Relaxed structures from a DFT study of a regular O atom near the interface of amorphous Al2O3 on amorphous In3GaZn2O8

They can include metastable forms and reference structures, such as a clean host or a free molecule. Learned potentials proposed many of the starting structures, and made any amorphous part.

A reaction's end (Al52Ga10HIn30O158Zn20, charge +1), relaxed in HSE06:
271
Lattice="11 0 0 0 11 0 0 0 26.1985" pbc="T T T"
O 7.508 9.444 0.249
O 0.277 10.034 0.217
In 8.21 3.517 0.433
O 5.468 7.128 0.528
Zn 6.916 0.211 0.817
Zn 3.576 0.328 0.778
In 2.529 3.736 0.768
O 9.191 5.172 1.024
Ga 5.704 5.277 1.054
In 3.423 7.449 1.101
O 1.278 7.7 1.129
In 9.36 9.072 1.088
O 5.994 3.198 1.168
O 3.842 5.209 1.449
In 0.056 6.004 1.434
Zn 0.023 2.352 1.648
O 9.151 2.232 1.715
O 3.248 9.652 1.744
O 3.279 2.001 1.946
Zn 1.309 9.698 1.96
O 0.996 3.929 2.298
O 5.843 0.123 2.43
O 9.458 7.466 2.401
O 0.847 0.751 2.597
O 8.841 10.477 2.587
O 6.501 5.688 2.744
Zn 8.443 5.711 2.749
In 5.341 2.113 2.8
O 3.893 7.261 3.146
Ga 10.3 0.041 3.547
Ga 2.329 1.495 3.507
Zn 4.144 5.184 3.453
Zn 8.864 2.691 3.556
O 0.562 6.471 3.604
O 0.238 9.405 3.647
In 4.242 9.419 3.585
O 7.149 1.944 3.962
O 9.426 4.479 4.029
Ga 10.201 7.708 4.119
O 4.735 3.505 4.196
O 6.126 8.922 4.189
In 7.246 10.688 4.17
O 3.527 0.32 4.303
In 0.64 4.41 4.333
Zn 2.303 7.078 4.306
O 10.027 1.465 4.621
In 6.437 6.906 4.603
O 2.659 5.247 4.84
O 1.766 2.555 4.901
O 8.541 7.132 4.999
O 2.931 8.674 5.237
Zn 1.177 9.462 5.403
In 6.31 2.875 5.633
O 8.838 10.164 5.586
O 6.86 4.988 5.681
O 10.839 8.07 5.898
O 6.358 0.478 6.011
Zn 4.335 0.486 6.058
In 8.957 4.965 6.071
In 3.117 3.867 6.228
O 0.101 4.841 6.298
O 5.159 6.923 6.265
In 9.152 1.036 6.501
Zn 1.165 1.576 6.551
O 4.515 2.372 6.613
O 8.111 2.938 6.763
In 8.892 8.399 6.844
O 1.156 10.642 6.879
Zn 0.371 6.557 7.084
In 3.884 8.234 7.125
Zn 5.859 5.46 7.314
O 10.593 2.03 7.504
O 9.342 6.404 7.646
O 4.327 10.262 7.606
O 2.124 2.818 7.766
O 1.783 7.746 7.874
O 7.182 8.732 7.965
In 6.45 10.746 8.018
O 4.169 4.697 8.073
Ga 0.931 9.454 8.233
O 8.368 0.548 8.422
In 4.009 2.517 8.7
O 10.182 9.122 8.787
O 5.963 1.705 8.936
In 7.783 2.773 8.863
O 6.819 4.815 8.923
In 0.36 3.002 9.117
O 4.386 7.995 9.214
Zn 8.63 5.588 9.259
O 9.432 3.838 9.738
Zn 2.246 7.506 9.828
O 1.832 9.628 9.841
In 3.968 10.071 9.844
In 6.552 8.119 9.854
O 3.296 1.028 9.959
In 4.784 5.22 10.035
In 9.265 0.104 10.22
O 6.079 10.144 10.193
Ga 10.128 8.059 10.344
O 10.892 1.302 10.351
O 1.768 3.779 10.409
O 8.485 7.193 10.417
Zn 1.549 0.439 10.651
O 4.584 3.267 10.706
O 0.498 6.919 10.652
Zn 5.943 1.674 10.927
O 7.967 1.7 10.914
O 3.184 6.323 11.054
O 5.987 6.497 11.139
O 9.827 9.518 11.528
Ga 2.956 2.836 11.568
In 9.211 2.997 11.906
In 1.384 5.348 11.863
O 3.733 9.516 12.002
Zn 7.839 6.437 12.172
O 2.116 1.351 12.296
In 4.474 7.468 12.293
O 10.813 4.042 12.492
O 5.348 1.204 12.678
O 7.971 4.584 12.691
O 6.227 8.526 12.737
Zn 5.539 10.318 12.724
O 2.887 4.159 12.84
O 10.047 1.437 13.318
Ga 9.937 8.971 13.307
O 8.706 7.591 13.533
Ga 0.868 1.458 13.597
In 2.484 9.458 13.651
O 0.639 8.401 13.751
O 0.908 5.691 14.043
O 3.411 7.539 14.014
Ga 5.912 1.982 14.207
Al 0.004 4.227 14.214
O 5.634 3.837 14.258
Al 7.41 4.194 14.297
Zn 3.812 4.448 14.398
O 7.712 2.424 14.463
In 7.153 8.57 14.587
O 1.375 10.967 14.555
O 1.008 2.889 14.739
O 6.368 10.507 14.666
O 9.433 9.953 14.819
Al 0.772 7.115 14.97
In 9.178 1.105 15.213
O 9.587 4.437 15.27
O 7.315 5.643 15.408
O 3.089 9.395 15.732
Al 3.654 7.647 15.847
O 4.073 5.792 15.913
O 10.225 7.283 15.873
O 5.651 7.696 15.942
O 5.279 1.587 15.951
Al 9.004 5.991 15.984
O 1.944 6.906 16.243
Al 6.176 0.087 16.295
O 3.058 3.553 16.275
Al 9.784 8.991 16.301
Al 1.848 10.544 16.252
Al 5.781 5.886 16.416
Al 1.282 2.647 16.5
O 8.093 8.499 16.613
O 10.456 2.059 16.681
Al 2.417 5.217 16.704
O 7.859 0.413 16.783
O 2.126 1.156 16.862
Al 4.583 2.902 16.95
O 0.312 9.745 16.926
O 0.721 4.336 17.03
Al 9.832 3.654 17.229
O 5.762 4.221 17.246
O 5.507 9.884 17.394
Al 6.544 8.324 17.462
O 8.948 5.246 17.596
O 8.098 2.933 17.698
O 3.883 7.773 17.878
O 6.654 6.453 17.979
Al 7.333 4.49 18.051
O 2.6 10.292 18.23
Al 7.945 1.302 18.297
Al 4.09 9.434 18.331
O 4.221 2.097 18.453
O 2.571 5.324 18.462
Al 2.577 1.169 18.689
Al 0.844 9.655 18.662
O 1.459 2.588 18.784
Al 2.719 6.99 18.943
Al 1.095 4.389 19.026
O 10.249 3.54 19.096
O 6.488 0.728 19.152
O 1.355 8.051 19.19
O 6.828 8.64 19.217
O 10.148 9.127 19.248
O 9.324 0.936 19.341
O 0.079 5.814 19.427
Al 10.891 1.89 19.477
O 0.764 0.232 19.551
Al 7.237 6.957 19.648
O 7.616 4.658 19.814
Al 5.075 1.622 19.949
Al 9.483 5.069 19.859
Al 10.666 7.487 19.89
O 8.925 6.835 20.009
O 4.527 9.428 20.131
Al 9.457 10.398 20.228
Al 6.358 10.087 20.261
O 3.356 0.95 20.383
O 3.461 6.77 20.549
O 5.993 6.397 20.832
O 1.772 4.327 20.895
O 5.764 3.014 21.02
O 7.944 10.269 21.045
Al 6.493 4.703 21.182
O 0.394 1.931 21.25
Al 4.825 7.777 21.317
Al 0.891 0.22 21.435
O 5.563 0.482 21.361
Al 3.767 10.543 21.447
H 4.399 3.809 21.609
O 9.83 4.676 21.582
Al 2.79 5.566 21.618
O 0.114 7.488 21.61
O 2.055 9.893 21.559
O 10.365 10.415 21.718
O 6.142 8.828 21.941
Al 1.286 3.123 22.097
O 4.081 4.467 22.284
Al 6.445 1.73 22.381
Al 1.647 8.222 22.398
Al 0.039 5.817 22.492
O 3.57 8.284 22.566
Al 7.511 9.638 22.634
O 8.102 2.355 22.714
O 7.207 4.896 22.813
O 1.804 6.351 22.809
Al 8.873 4.196 23.012
O 2.634 2.378 23.072
O 0.568 4.081 23.348
O 3.951 10.935 23.261
O 0.913 0.4 23.432
Al 10.395 10.036 23.424
O 6.931 0.116 23.543
O 8.911 8.938 23.463
O 5.481 2.445 23.72
Al 3.966 3.336 23.695
O 9.709 5.914 23.704
Al 2.557 0.77 23.864
O 4.929 6.396 23.916
O 0.68 8.826 23.861
Al 6.476 5.752 24.214
Al 4.072 7.866 24.193
Al 8.543 1.593 24.279
Al 9.155 7.407 24.395
Al 5.349 10.782 24.352
O 9.764 0.343 24.574
O 9.334 3.373 24.619
O 7.463 7.114 24.814
O 5.308 9.072 24.793
Al 0.076 3.795 25.001
O 2.746 7.991 25.327
Al 0.471 0.562 25.382
O 3.926 3.346 25.426
O 2.295 0.509 25.539
O 7.417 1.811 25.641
Al 5.657 2.583 25.627
O 6.503 4.599 25.556
Al 0.943 8.384 25.618
O 5.153 0.749 25.83
O 10.182 7.758 25.77
Al 6.475 8.206 25.813
O 0.433 2.276 25.879
O 0.986 4.905 26.011
